Relaxed crystal structures

CdO (Fm-3m), relaxed in PBEsol:
{"group": "Fm-3m", "cell": {"a": 4.69}, "sites": [["Cd", "4a", 0, 0, 0], ["O", "4b", 0.5, 0.5, 0.5]]}
